Relaxed structures: Cmc21 Si2N2O(110) on P42/nmc ZrO2(001)

1 cell of Si2N2O(110) on 2 of ZrO2(001), with [1-10] along [110]; the film is strained by +4.9% and −2.5% in the plane and +0.1% along its normal. The learned potential PET-MAD placed the film on the substrate, for up to three pairs of terminations. DFT then relaxed up to 6 Å on each side of the interface, with the rest of the substrate held and the rest of the film rigid, and the same atoms of each slab alone.

The interface (16 N, 36 O, 16 Si and 14 Zr atoms), relaxed in r2SCAN+rVV10:
82
Lattice="3.5958 3.5958 0 -3.5958 3.5958 0 0 0 50.4" pbc="T T F"
O -1.817 3.603 7.139
O 1.779 3.603 7.139
Zr 1.781 1.804 8.087
Zr 1.781 5.4 8.087
O -0.016 1.808 9.024
O -0.016 5.404 9.024
O -1.815 3.605 9.756
O 1.781 3.605 9.756
Zr -0.019 3.597 10.727
Zr 3.577 3.597 10.727
O -0.007 1.799 11.732
O -0.007 5.395 11.732
O -1.8 3.596 12.337
O 1.796 3.596 12.337
Zr -1.798 1.798 13.346
Zr 1.798 1.798 13.346
O 0 1.798 14.387
O 0 5.394 14.387
O -1.798 3.596 14.906
O 1.798 3.596 14.906
Zr 0 0 15.947
Zr 0 3.596 15.947
O 0 1.798 16.988
O 0 5.394 16.988
O -1.798 3.596 17.506
O 1.798 3.596 17.506
Zr -1.798 1.798 18.547
Zr 1.798 1.798 18.547
O -0.005 5.525 19.506
O 0.007 1.706 19.598
O 1.735 3.605 20.128
O -1.714 3.548 20.224
Zr -0.039 7.122 21.072
Zr 0.034 3.462 21.279
O 0.02 5.353 22.049
O 0.407 1.63 22.194
O 1.993 3.651 22.824
O -1.318 3.394 23.083
Zr -1.509 5.338 23.65
Zr -1.232 1.622 24.095
O 0.226 5.784 24.711
O 0.56 1.828 24.841
N 1.899 4.533 26.107
Si 0.437 5.353 26.299
O -0.86 4.466 26.676
N -3.044 3.139 27.305
Si 2.802 4.228 27.522
Si -1.468 3.536 27.884
N -0.399 2.191 28.182
O 1.848 3.571 28.666
Si 0.95 2.364 29.248
N -1.681 4.488 29.317
N 0.312 2.886 30.776
Si -1.161 3.839 30.841
O -2.373 2.927 31.404
N -1.002 5.177 31.926
Si 1.224 2.629 32.231
Si 0.566 5.572 32.537
N 1.614 4.2 32.84
O 0.278 1.972 33.371
Si -0.643 0.765 33.929
N 0.307 6.48 33.995
N 2.3 4.873 35.45
Si 0.828 5.829 35.515
O -0.383 4.918 36.079
N -2.608 3.572 36.602
Si -0.382 1.023 36.907
Si -1.04 3.967 37.213
N 0.008 2.595 37.516
O 2.268 3.963 38.047
Si 1.349 2.753 38.602
N -1.295 4.879 38.665
N 0.683 3.253 40.127
Si -0.815 4.185 40.179
O -2.009 3.19 40.631
N -0.673 5.51 41.294
Si 1.593 3.013 41.579
Si 0.921 5.967 41.897
N 1.992 4.593 42.165
O 0.565 2.501 42.766
Si -0.081 1.048 42.854
N -2.848 3.33 43.243

The strained slab of Cmc21 Si2N2O(110) alone (16 N, 8 O and 16 Si atoms), relaxed in r2SCAN+rVV10:
40
Lattice="3.5958 3.5958 0 -3.5958 3.5958 0 0 0 30.24" pbc="T T F"
N 1.861 4.416 6.593
Si 0.552 5.252 6.974
O -0.901 4.61 7.076
N -2.987 3.183 7.659
Si 2.825 4.25 7.934
Si -1.411 3.576 8.257
N -0.309 2.249 8.535
O 2.017 3.582 9.206
Si 1.016 2.391 9.654
N -1.651 4.483 9.709
N 0.323 2.869 11.172
Si -1.147 3.822 11.237
O -2.36 2.913 11.798
N -0.989 5.163 12.321
Si 1.237 2.614 12.626
Si 0.579 5.558 12.932
N 1.627 4.186 13.235
O 0.291 1.958 13.766
Si -0.63 0.75 14.323
N 0.32 6.465 14.389
N 2.313 4.858 15.845
Si 0.841 5.815 15.909
O -0.369 4.903 16.474
N -2.595 3.557 16.996
Si -0.369 1.009 17.301
Si -1.027 3.952 17.607
N 0.021 2.58 17.91
O 2.282 3.948 18.441
Si 1.362 2.739 18.996
N -1.282 4.865 19.059
N 0.696 3.239 20.521
Si -0.802 4.17 20.574
O -1.996 3.176 21.025
N -0.659 5.495 21.688
Si 1.606 2.999 21.974
Si 0.934 5.953 22.291
N 2.005 4.579 22.559
Si -0.068 1.034 23.249
O 0.579 2.486 23.16
N -2.835 3.316 23.638
